Relaxed structures: I4/mmm Ba2SnO4(001) on F-43m AlP(110)

6 cells of Ba2SnO4(001) on 5 of AlP(110), with [2-10] along [1-11]; the film is strained by +4.2% and −1.7% in the plane and −0.6% along its normal. The learned potential PET-MAD placed the film on the substrate, for up to three pairs of terminations. DFT then relaxed up to 6 Å on each side of the interface, with the rest of the substrate held and the rest of the film rigid, and the same atoms of each slab alone.

The interface (50 Al, 36 Ba, 72 O, 50 P and 18 Sn atoms), relaxed in r2SCAN+rVV10:
226
Lattice="-7.7267 5.4636 0 -3.8633 -10.9272 0 0 0 51.2" pbc="T T F"
P -3.868 -9.705 6.621
P -7.732 -4.241 6.621
P -3.868 -4.241 6.621
P -7.732 1.223 6.621
P -3.868 1.223 6.621
Al -5.799 -8.601 7.229
Al -9.663 -3.137 7.229
Al -5.799 -3.137 7.229
Al -1.936 -3.137 7.229
Al -5.799 2.326 7.229
Al -3.864 -10.924 8.644
Al -7.728 -5.461 8.644
Al -3.864 -5.461 8.644
Al -7.728 0.003 8.644
Al -3.864 0.003 8.644
P -5.797 -6.829 8.738
P -9.66 -1.365 8.738
P -5.797 -1.365 8.738
P -1.934 -1.365 8.738
P -5.797 4.099 8.738
P -3.863 -9.585 10.637
P -7.727 -4.122 10.637
P -3.863 -4.122 10.637
P -7.727 1.342 10.637
P -3.863 1.342 10.637
Al -5.794 -8.21 10.676
Al -9.657 -2.747 10.676
Al -5.794 -2.747 10.676
Al -1.93 -2.747 10.676
Al -5.794 2.717 10.676
P -5.795 -6.83 12.583
Al -7.727 -5.464 12.583
Al -3.863 -5.464 12.583
P -9.658 -1.366 12.583
P -5.795 -1.366 12.583
P -1.932 -1.366 12.583
Al -7.727 0 12.583
Al -3.863 0 12.583
Al 0 0 12.583
P -5.795 4.098 12.583
P -3.863 -9.561 14.515
Al -5.795 -8.195 14.515
P -7.727 -4.098 14.515
P -3.863 -4.098 14.515
Al -9.658 -2.732 14.515
Al -5.795 -2.732 14.515
Al -1.932 -2.732 14.515
P -7.727 1.366 14.515
P -3.863 1.366 14.515
Al -5.795 2.732 14.515
P -5.795 -6.83 16.447
Al -7.727 -5.464 16.447
Al -3.863 -5.464 16.447
P -9.658 -1.366 16.447
P -5.795 -1.366 16.447
P -1.932 -1.366 16.447
Al -7.727 0 16.447
Al -3.863 0 16.447
Al 0 0 16.447
P -5.795 4.098 16.447
P -3.863 -9.561 18.378
Al -5.795 -8.195 18.378
P -7.727 -4.098 18.378
P -3.863 -4.098 18.378
Al -9.658 -2.732 18.378
Al -5.795 -2.732 18.378
Al -1.932 -2.732 18.378
P -7.727 1.366 18.378
P -3.863 1.366 18.378
Al -5.795 2.732 18.378
P -5.798 -6.865 20.342
Al -7.725 -5.482 20.29
Al -3.87 -5.487 20.284
P -9.663 -1.405 20.346
P -5.794 -1.38 20.325
P -1.923 -1.367 20.309
Al -7.738 -0.022 20.269
Al -3.853 0 20.293
P -5.799 4.091 20.308
Al -3.859 -10.905 20.354
P -7.739 -4.116 22.245
P -3.864 -4.062 22.199
P -7.728 1.404 22.17
P -3.856 1.384 22.238
Al -5.733 -8.208 22.337
Al -9.695 -2.77 22.331
Al -5.827 -2.739 22.291
Al -1.929 -2.69 22.286
Al -5.791 2.76 22.282
P -3.861 -9.624 22.358
Al -7.727 -0.381 23.612
Al -7.745 -5.904 23.748
Al -3.842 -5.802 23.721
Al -3.891 -0.448 23.672
P -9.639 -1.453 24.322
P -5.847 -1.513 24.331
P -1.954 -1.479 24.271
P -5.813 3.935 24.274
P -5.754 -6.926 24.358
Al -0.029 -0.038 24.401
O -3.883 -10.254 25.948
Ba -3.843 -7.963 27.19
O -3.062 -5.175 27.312
Ba -4.299 1.261 27.322
O -7.063 -6.892 27.368
Ba -9.699 -6.054 27.377
Ba -5.978 -4.306 27.393
O -8.671 -3.467 27.432
Ba -2.165 -2.658 27.364
O -5.076 -1.506 27.409
Ba -7.838 -0.753 27.419
O -6.874 1.895 27.372
O -5.891 -8.937 29.021
O -7.956 3.948 29.115
O -2.969 -0.636 29.208
Sn -6.891 -7.066 29.338
Sn -3.069 -5.248 29.334
O -10.845 -4.334 29.303
O -9.789 -1.587 29.329
O -4.985 -6.137 29.356
Sn -8.814 -3.412 29.422
O -4.024 -3.402 29.364
Sn -4.978 -1.561 29.394
O -8.868 1.151 29.382
Sn -6.954 2.075 29.361
O -4.993 2.946 29.403
O -6.897 -2.486 29.514
O -5.958 0.256 29.543
Sn -1.127 0.254 29.498
O -7.861 -5.235 29.602
Ba -3.992 -7.921 31.271
Ba -9.795 -6.147 31.287
Ba -5.887 -4.33 31.282
Ba -2.121 -2.527 31.283
Ba -7.93 -0.651 31.285
Ba -4.029 1.154 31.287
O -6.798 -7.233 31.383
O -3.062 -5.244 31.409
O -4.815 -1.574 31.436
O -7.033 2.218 31.404
O -8.981 -3.369 31.455
O -1.16 0.256 31.486
O -4.018 -7.957 33.904
O -9.812 -6.136 33.904
O -5.949 -4.315 33.904
O -2.086 -2.493 33.904
O -7.881 -0.672 33.904
O -4.018 1.149 33.904
Ba -6.914 -7.046 34.037
Ba -3.05 -5.225 34.037
Ba -8.845 -3.404 34.037
Ba -4.982 -1.582 34.037
Ba -1.119 0.239 34.037
Ba -6.914 2.06 34.037
O -5.949 -8.868 35.965
Sn -4.018 -7.957 35.966
Sn -9.813 -6.135 35.966
O -4.983 -6.136 35.965
O -7.88 -5.225 35.965
O -10.778 -4.314 35.965
Sn -5.949 -4.314 35.966
O -4.017 -3.404 35.965
O -6.915 -2.493 35.965
Sn -2.086 -2.493 35.966
O -9.812 -1.583 35.965
Sn -7.881 -0.672 35.966
O -3.052 -0.672 35.965
O -5.949 0.238 35.965
O -8.847 1.149 35.965
Sn -4.018 1.149 35.966
O -4.983 2.97 35.965
O -7.88 3.881 35.965
Ba -6.914 -7.046 37.894
Ba -3.051 -5.225 37.894
Ba -8.846 -3.404 37.894
Ba -4.982 -1.582 37.894
Ba -1.119 0.239 37.894
Ba -6.914 2.06 37.894
O -4.018 -7.957 38.028
O -9.813 -6.135 38.028
O -5.95 -4.314 38.028
O -2.087 -2.493 38.028
O -7.882 -0.672 38.028
O -4.018 1.149 38.028
O -6.917 -7.043 40.495
O -3.054 -5.222 40.495
O -8.849 -3.401 40.495
O -4.985 -1.58 40.495
O -1.122 0.242 40.495
O -6.917 2.063 40.495
Ba -4.02 -7.958 40.632
Ba -9.815 -6.137 40.632
Ba -5.952 -4.316 40.632
Ba -2.089 -2.494 40.632
Ba -7.884 -0.673 40.632
Ba -4.02 1.148 40.632
O -5.952 -8.87 42.546
O -7.884 -5.227 42.546
O -4.021 -3.406 42.546
O -9.816 -1.585 42.546
O -5.952 0.236 42.546
O -7.884 3.879 42.546
Sn -6.915 -7.046 42.554
O -4.984 -6.136 42.558
Sn -3.052 -5.225 42.554
O -10.779 -4.315 42.558
Sn -8.847 -3.404 42.554
O -6.916 -2.494 42.558
Sn -4.984 -1.583 42.554
O -3.053 -0.672 42.558
Sn -1.12 0.239 42.554
O -8.848 1.149 42.558
Sn -6.915 2.06 42.554
O -4.984 2.97 42.558
Ba -4.014 -7.958 44.471
Ba -9.809 -6.137 44.471
Ba -5.945 -4.316 44.471
Ba -2.082 -2.495 44.471
Ba -7.877 -0.674 44.471
Ba -4.014 1.148 44.471
O -6.921 -7.047 44.584
O -3.058 -5.226 44.584
O -8.853 -3.405 44.584
O -4.99 -1.584 44.584
O -1.126 0.238 44.584
O -6.921 2.059 44.584

The strained slab of I4/mmm Ba2SnO4(001) alone (36 Ba, 72 O and 18 Sn atoms), relaxed in r2SCAN+rVV10:
126
Lattice="-7.7267 5.4636 0 -3.8633 -10.9272 0 0 0 30.24" pbc="T T F"
O -6.913 -7.046 6.496
O -3.062 -5.224 6.496
O -8.85 -3.403 6.495
O -4.99 -1.581 6.496
O -1.124 0.239 6.496
O -6.922 2.062 6.495
Ba -4.013 -7.952 6.624
Ba -9.808 -6.13 6.624
Ba -5.939 -4.312 6.624
Ba -2.076 -2.491 6.624
Ba -7.87 -0.671 6.624
Ba -4.009 1.152 6.624
O -5.949 -8.866 8.535
Sn -6.914 -7.044 8.524
O -4.983 -6.134 8.526
O -7.881 -5.223 8.533
Sn -3.05 -5.223 8.524
O -10.779 -4.313 8.522
Sn -8.846 -3.401 8.523
O -4.017 -3.401 8.535
O -6.915 -2.491 8.524
O -9.812 -1.58 8.534
Sn -4.982 -1.58 8.524
O -3.051 -0.67 8.521
O -5.949 0.241 8.533
Sn -1.119 0.241 8.524
O -8.847 1.151 8.521
Sn -6.914 2.062 8.523
O -4.983 2.972 8.519
O -7.88 3.884 8.535
Ba -4.016 -7.955 10.455
Ba -9.811 -6.133 10.455
Ba -5.95 -4.312 10.455
Ba -2.086 -2.491 10.455
Ba -7.881 -0.669 10.455
Ba -4.018 1.152 10.455
O -6.918 -7.044 10.582
O -3.05 -5.223 10.582
O -8.847 -3.402 10.581
O -4.983 -1.579 10.582
O -1.12 0.24 10.582
O -6.914 2.061 10.581
O -4.017 -7.955 13.059
O -9.812 -6.134 13.059
O -5.949 -4.313 13.059
O -2.086 -2.491 13.059
O -7.88 -0.67 13.059
O -4.017 1.151 13.059
Ba -6.913 -7.044 13.191
Ba -3.05 -5.223 13.191
Ba -8.845 -3.402 13.191
Ba -4.982 -1.58 13.191
Ba -1.118 0.241 13.191
Ba -6.913 2.062 13.191
O -5.948 -8.865 15.12
Sn -4.017 -7.954 15.12
Sn -9.812 -6.133 15.12
O -4.983 -6.134 15.12
O -7.88 -5.223 15.12
O -10.778 -4.312 15.12
Sn -5.949 -4.312 15.12
O -4.017 -3.402 15.12
O -6.915 -2.491 15.12
Sn -2.086 -2.491 15.12
O -9.812 -1.581 15.12
Sn -7.881 -0.67 15.12
O -3.051 -0.67 15.12
O -5.948 0.241 15.12
O -8.846 1.151 15.12
Sn -4.017 1.151 15.12
O -4.983 2.972 15.12
O -7.88 3.883 15.12
Ba -6.914 -7.044 17.048
Ba -3.05 -5.223 17.048
Ba -8.845 -3.401 17.048
Ba -4.982 -1.58 17.048
Ba -1.119 0.241 17.048
Ba -6.914 2.062 17.048
O -4.018 -7.954 17.182
O -9.813 -6.133 17.182
O -5.95 -4.312 17.182
O -2.086 -2.491 17.182
O -7.881 -0.67 17.182
O -4.018 1.152 17.182
O -6.917 -7.041 19.65
O -3.053 -5.22 19.65
O -8.848 -3.399 19.65
O -4.985 -1.577 19.65
O -1.122 0.244 19.65
O -6.917 2.065 19.65
Ba -4.02 -7.956 19.786
Ba -9.815 -6.135 19.786
Ba -5.952 -4.314 19.786
Ba -2.088 -2.492 19.786
Ba -7.883 -0.671 19.786
Ba -4.02 1.15 19.786
O -5.952 -8.868 21.7
Sn -6.915 -7.044 21.709
O -4.984 -6.134 21.713
O -7.884 -5.225 21.7
Sn -3.052 -5.223 21.709
O -10.779 -4.313 21.713
Sn -8.847 -3.402 21.709
O -4.02 -3.404 21.7
O -6.916 -2.492 21.713
O -9.816 -1.583 21.7
Sn -4.983 -1.58 21.709
O -3.053 -0.67 21.713
O -5.952 0.238 21.7
Sn -1.12 0.241 21.709
O -8.848 1.151 21.713
Sn -6.915 2.062 21.709
O -4.984 2.972 21.713
O -7.884 3.881 21.7
Ba -4.013 -7.956 23.626
Ba -9.808 -6.135 23.626
Ba -5.945 -4.314 23.626
Ba -2.082 -2.493 23.626
Ba -7.877 -0.672 23.626
Ba -4.013 1.15 23.626
O -6.921 -7.045 23.738
O -3.058 -5.224 23.738
O -8.853 -3.403 23.738
O -4.989 -1.582 23.738
O -1.126 0.24 23.738
O -6.921 2.061 23.738
